Relaxed surfaces of SrTeO3 (P21/c)

Miller indices refer to the conventional cell with roughly a = 6.7 Å, b = 7.2 Å, c = 8.7 Å, beta = 127.0°. A slab's termination, or an adsorbate's site, needn't be the most stable one. Unless it was free, the lattice is the bulk crystal's, which may come from another functional.

A (100) slab (24 O, 8 Sr and 8 Te atoms), relaxed in r2SCAN+rVV10:
40
Lattice="7.1964 0 0 0 8.6685 0 0 0 24.9802" pbc="T T F"
Te 2.422 3.848 7.749
Te 1.177 8.182 7.749
O 0.555 1.246 7.932
O 3.043 5.58 7.932
O 3.81 2.825 8.467
O 6.985 7.159 8.467
Sr 6.187 2.613 9.209
Sr 4.607 6.947 9.209
O 1.311 3.78 9.275
O 2.287 8.115 9.275
O 4.877 0.545 10.34
O 5.917 4.879 10.34
Sr 2.613 1.699 10.449
Sr 0.985 6.033 10.449
O 0.188 1.41 11.092
O 3.41 5.745 11.092
Te 5.941 0.548 11.892
O 4.315 3.092 11.87
Te 4.854 4.882 11.892
O 6.48 7.427 11.87
O 2.881 0.947 13.11
Te 1.256 3.491 13.088
O 0.717 5.281 13.11
Te 2.342 7.826 13.088
O 7.009 2.629 13.888
O 3.786 6.963 13.888
Sr 4.583 2.34 14.531
Sr 6.211 6.674 14.531
O 2.319 3.494 14.64
O 1.279 7.829 14.64
O 5.885 0.259 15.706
O 4.909 4.593 15.706
Sr 1.009 1.426 15.771
Sr 2.589 5.76 15.771
O 3.386 1.215 16.513
O 0.212 5.549 16.513
O 6.641 2.793 17.049
O 4.154 7.128 17.049
Te 4.775 0.191 17.231
Te 6.02 4.525 17.231

A (010) slab (24 O, 8 Sr and 8 Te atoms), relaxed in r2SCAN+rVV10:
40
Lattice="6.7195 0 0 1.5086 6.9274 0 0 0 29.3734" pbc="T T F"
Te 6.885 6.068 7.89
O 3.819 0.107 8.182
O 6.488 4.433 8.655
O 3.196 3.883 8.833
Sr 5.12 2.414 8.902
O 6.369 0.062 9.219
Te 1.961 2.946 9.899
Sr 3.486 6.16 9.988
O 3.16 1.629 10.574
O 6.044 2.81 11.079
O 2.037 4.184 11.276
O 5.15 5.58 11.72
Sr 5.154 0.726 12.056
O 2.317 6.847 12.292
Te 6.111 4.116 12.411
Te 1.991 0.822 13.429
O 4.765 3.296 13.426
Sr 2.538 4.456 13.709
O 0.95 2.286 13.936
O 4.967 0.318 14.484
O 3.261 6.609 14.889
O 7.279 4.642 15.437
Sr 5.691 2.471 15.664
O 3.464 3.631 15.947
Te 6.237 6.106 15.945
Te 2.117 2.811 16.963
O 5.911 0.08 17.081
Sr 3.074 6.201 17.318
O 3.078 1.348 17.653
O 6.191 2.743 18.097
O 2.184 4.117 18.295
O 5.069 5.298 18.799
Sr 4.742 0.767 19.385
Te 6.267 3.981 19.474
O 1.859 6.865 20.154
O 5.032 3.044 20.541
Sr 3.108 4.513 20.471
O 1.74 2.495 20.719
O 4.41 6.821 21.192
Te 1.343 0.86 21.483

A (100) slab (36 O, 12 Sr and 12 Te atoms), relaxed in r2SCAN+rVV10 with the first 28 atoms held:
60
Lattice="7.1964 0 0 0 8.6685 0 0 0 30.3501" pbc="T T F"
Te 5.961 0.583 11.833
Te 4.834 4.917 11.833
O 4.279 3.134 11.91
O 6.516 7.468 11.91
O 2.918 0.905 13.07
Te 1.236 3.457 13.147
O 0.681 5.239 13.07
Te 2.362 7.791 13.147
O 6.987 2.615 13.957
O 3.808 6.949 13.957
Sr 4.539 2.337 14.45
Sr 6.256 6.672 14.45
O 2.289 3.504 14.699
O 1.309 7.838 14.699
O 5.887 0.241 15.651
O 4.907 4.575 15.651
Sr 0.941 1.407 15.9
Sr 2.657 5.741 15.9
O 3.389 1.13 16.393
O 0.21 5.464 16.393
Te 4.834 0.288 17.203
Te 5.961 4.622 17.203
O 6.516 2.839 17.28
O 4.279 7.173 17.28
O 0.681 0.61 18.44
O 2.918 4.945 18.44
Te 2.362 3.162 18.517
Te 1.236 7.496 18.517
Te 2.427 3.843 7.72
Te 1.171 8.178 7.72
O 0.547 1.244 7.866
O 3.051 5.578 7.866
O 3.814 2.831 8.455
O 6.98 7.165 8.455
Sr 6.207 2.626 9.137
Sr 4.588 6.961 9.137
O 1.316 3.795 9.246
O 2.282 8.129 9.246
O 4.909 0.55 10.275
O 5.885 4.884 10.275
Sr 2.631 1.702 10.452
Sr 0.967 6.036 10.452
O 0.205 1.448 11.038
O 3.393 5.782 11.038
O 3.803 2.297 19.312
O 6.992 6.631 19.312
Sr 6.229 2.042 19.898
Sr 4.565 6.377 19.898
O 1.311 3.195 20.075
O 2.287 7.529 20.075
O 5.88 4.283 21.104
O 4.915 8.618 21.104
Sr 2.608 1.118 21.213
Sr 0.99 5.452 21.213
O 0.216 0.913 21.895
O 3.382 5.247 21.895
O 4.145 2.501 22.485
O 6.649 6.835 22.485
Te 4.77 4.235 22.63
Te 6.025 8.57 22.63
